Relaxed surfaces of Th3Ni8Ge8 (I4/mmm)

Miller indices refer to the conventional cell with roughly a = 4.2 Å, c = 34.6 Å. A slab's termination, or an adsorbate's site, needn't be the most stable one. Unless it was free, the lattice is the bulk crystal's, which may come from another functional.

A (001) slab (8 Ge, 8 Ni and 3 Th atoms), relaxed in r2SCAN with the first 9 atoms held:
19
Lattice="4.1619 0 0 0 4.1619 0 0 0 32.6178" pbc="T T F"
Ge 2.081 2.081 12.78
Ni 2.081 0 13.882
Ni 0 2.081 13.882
Ge 0 0 15.023
Th 2.081 2.081 16.309
Ge 0 0 17.595
Ni 2.081 0 18.736
Ni 0 2.081 18.736
Ge 2.081 2.081 19.838
Ge 0 0 8.061
Ni 2.081 0 9.08
Ni 0 2.081 9.08
Ge 2.081 2.081 10.168
Th 0 0 11.567
Th 0 0 21.051
Ge 2.081 2.081 22.45
Ni 2.081 0 23.538
Ni 0 2.081 23.538
Ge 0 0 24.557

A (1 0 11) slab (40 Ge, 40 Ni and 15 Th atoms), relaxed in r2SCAN with the first 29 atoms held:
95
Lattice="4.1619 0 0 -2.081 28.7339 0 0 0 27.3099" pbc="T T F"
Ge 0 9.004 11.621
Ni 0 11.588 11.584
Ni 2.081 19.529 11.721
Ni 0 27.437 11.815
Ni 0 6.644 11.953
Ni 2.081 9.931 12.841
Ni 0 17.872 12.979
Ni 2.081 25.779 13.073
Ni 2.081 4.986 13.211
Ge 2.081 7.57 13.174
Ge 0 15.548 13.359
Ge 2.081 23.432 13.421
Ge 2.081 2.561 13.457
Th 2.081 13.103 13.58
Th 0 0.156 13.73
Th 0 20.997 13.655
Ge 0 10.698 13.853
Ge 2.081 18.562 13.888
Ge 0 26.445 13.95
Ge 0 5.689 14.136
Ni 0 8.273 14.099
Ni 2.081 16.214 14.237
Ni 0 24.121 14.331
Ni 0 3.329 14.469
Ni 2.081 6.615 15.357
Ni 0 14.556 15.495
Ni 2.081 22.464 15.588
Ni 2.081 1.671 15.726
Ge 2.081 4.255 15.689
Ge 2.081 14.044 7.669
Ni 2.081 11.547 8.434
Ge 0 22.004 8.445
Ge 0 1.247 8.532
Ge 0 12.54 8.485
Ni 2.081 16.246 8.503
Ge 0 17.334 8.53
Ni 0 24.355 8.471
Ni 0 3.604 8.576
Ge 2.081 4.605 8.612
Ge 2.081 9.163 8.578
Ge 2.081 25.364 8.565
Th 2.081 19.7 8.743
Th 0 6.972 8.936
Th 0 27.724 8.85
Ni 0 14.876 9.042
Ni 2.081 22.957 9.037
Ni 2.081 2.197 9.107
Ni 0 10.204 9.389
Ni 2.081 13.619 10.12
Ge 2.081 11.188 10.684
Ni 0 21.009 10.683
Ni 0 0.196 10.785
Ge 0 18.713 10.813
Ge 2.081 5.782 10.939
Ni 2.081 8.131 10.893
Ge 2.081 26.623 10.895
Th 2.081 16.404 11.116
Th 0 24.278 11.109
Th 0 3.453 11.186
Ge 2.081 1.093 11.339
Ge 0 13.957 11.263
Ge 2.081 21.904 11.274
Ge 0 12.166 15.97
Ge 2.081 20.089 16.035
Ge 0 28.036 16.047
Th 2.081 9.806 16.123
Th 0 17.715 16.2
Th 2.081 25.589 16.194
Ni 0 5.128 16.417
Ge 0 7.478 16.371
Ge 2.081 15.371 16.415
Ni 2.081 13.063 16.525
Ge 0 23.28 16.496
Ge 0 2.071 16.626
Ni 0 20.984 16.627
Ni 2.081 28.374 17.189
Ni 2.081 3.055 17.921
Ni 0 11.062 18.203
Ni 2.081 19.037 18.273
Ni 0 27.117 18.268
Th 2.081 6.288 18.374
Th 0 14.269 18.46
Th 2.081 22.294 18.566
Ge 0 4.096 18.732
Ge 0 8.655 18.698
Ni 2.081 9.656 18.734
Ge 2.081 16.629 18.745
Ge 2.081 0.719 18.825
Ge 2.081 12.012 18.778
Ni 0 17.638 18.839
Ge 0 24.659 18.78
Ni 2.081 25.747 18.807
Ni 0 1.712 18.875
Ge 0 19.989 18.865
Ge 2.081 27.949 19.641
